Relaxed crystal structures

Y2RuO6 (P21/c), relaxed in r2SCAN:
{"group": "P2_1/c", "cell": {"a": 5.336, "b": 5.832, "c": 8.641, "beta": 121.14}, "sites": [["Y", "4e", 0.3015, 0.0948, 0.7595], ["Ru", "2a", 0, 0, 0], ["O", "4e", 0.083, 0.0592, 0.2358], ["O", "4e", 0.2207, 0.7245, 0.0792], ["O", "4e", 0.3561, 0.1647, 0.056]]}

AgSnF6 (P-1), relaxed in HSEsol:
{"group": "P-1", "cell": {"a": 5.278, "b": 5.414, "c": 5.619, "alpha": 63.82, "beta": 89.52, "gamma": 61.4}, "sites": [["Ag", "1a", 0, 0, 0], ["Sn", "1f", 0.5, 0, 0.5], ["F", "2i", 0.1431, 0.1128, 0.2614], ["F", "2i", 0.2538, 0.1282, 0.7408], ["F", "2i", 0.4081, 0.4359, 0.2801]]}
